Relaxed surfaces of Cs2Ti2O5 (C2/m)

Miller indices refer to the conventional cell with roughly a = 11.4 Å, b = 3.9 Å, c = 7.5 Å, beta = 100.5°. A slab's termination, or an adsorbate's site, needn't be the most stable one. Unless it was free, the lattice is the bulk crystal's, which may come from another functional.

A (001) slab (4 Cs, 10 O and 4 Ti atoms), relaxed in r2SCAN:
18
Lattice="3.8469 0 0 -1.9234 5.7026 0 0 0 28.8912" pbc="T T F"
Cs 1.923 0.186 8.238
O 0 2.493 8.467
Ti 0 2.534 10.168
O 1.923 2.797 10.643
O 0 0.734 10.754
O 0 4.403 10.873
Ti 1.923 4.648 11.359
O 1.923 4.621 13.076
Cs 1.923 1.408 13.336
Cs 0 4.294 15.555
O 0 1.082 15.815
Ti 0 1.055 17.532
O 1.923 1.3 18.019
O 1.923 4.969 18.137
O 0 2.905 18.249
Ti 1.923 3.169 18.723
O 1.923 3.21 20.424
Cs 0 5.517 20.654

A (110) slab (6 Cs, 15 O and 6 Ti atoms), relaxed in r2SCAN:
27
Lattice="6.0183 0 0 -1.391 7.3812 0 0 0 26.5353" pbc="T T F"
Cs 0.558 6.405 8.112
O 2.197 3.54 8.508
O 3.696 5.998 9.081
Ti 3.665 4.289 9.329
O -0.577 3.642 9.435
O 1.221 1.331 10.083
Ti 1.13 3.038 10.059
Cs 4.217 0.983 10.803
O 2.826 3.848 10.916
Cs -0.639 6.143 11.931
O 0.678 3.415 12.052
Ti 2.382 4.116 12.846
O 2.361 5.828 12.94
O 4.093 3.459 13.268
O -0.193 1.089 13.595
Ti -0.214 2.802 13.689
O 1.49 3.503 14.484
Cs 2.807 0.775 14.604
O 5.361 3.07 15.619
Cs 3.969 5.935 15.732
Ti 1.038 3.88 16.476
O 0.947 5.587 16.452
O 2.745 3.276 17.101
Ti 4.522 2.629 17.207
O 4.49 0.92 17.454
O -0.029 3.378 18.027
Cs 1.61 0.513 18.424

A (111) slab (8 Cs, 20 O and 8 Ti atoms), relaxed in r2SCAN with the first 16 atoms held:
36
Lattice="6.0183 0 0 -0.1616 8.4374 0 0 0 28.0951" pbc="T T F"
O 1.027 1.023 11.833
Ti 3.625 4.135 12.25
Cs 0.559 6.359 12.308
O 5.323 3.33 12.456
Cs 4.068 0.301 12.605
Ti 1.002 2.525 12.663
O 3.6 5.637 13.079
O 2.754 2.885 13.54
O 0.644 1.998 14.555
O 5.655 7.683 15.016
Ti 2.396 2.357 15.432
Cs 5.348 4.582 15.49
O 4.093 1.553 15.639
Ti 5.791 0.748 15.845
Cs 2.677 6.961 15.787
O 2.371 3.86 16.262
O 3.45 5.285 8.106
Cs 2.037 7.927 8.471
O 2.415 2.623 8.756
O 0.665 5.021 8.976
Ti 4.92 5.673 9.124
Cs 5.468 2.022 9.305
Ti 2.357 4.209 9.355
O 4.936 7.367 9.512
O 4.091 4.648 10.43
O 1.902 3.799 11.331
O 1.496 1.083 16.765
O 5.325 0.234 17.665
O 4.318 5.953 18.584
Ti 1.041 0.674 18.74
Cs 3.948 2.86 18.791
Ti 4.335 7.647 18.971
O 2.571 8.299 19.12
O 0.983 2.259 19.339
Cs 1.199 5.393 19.624
O 5.804 8.035 19.989
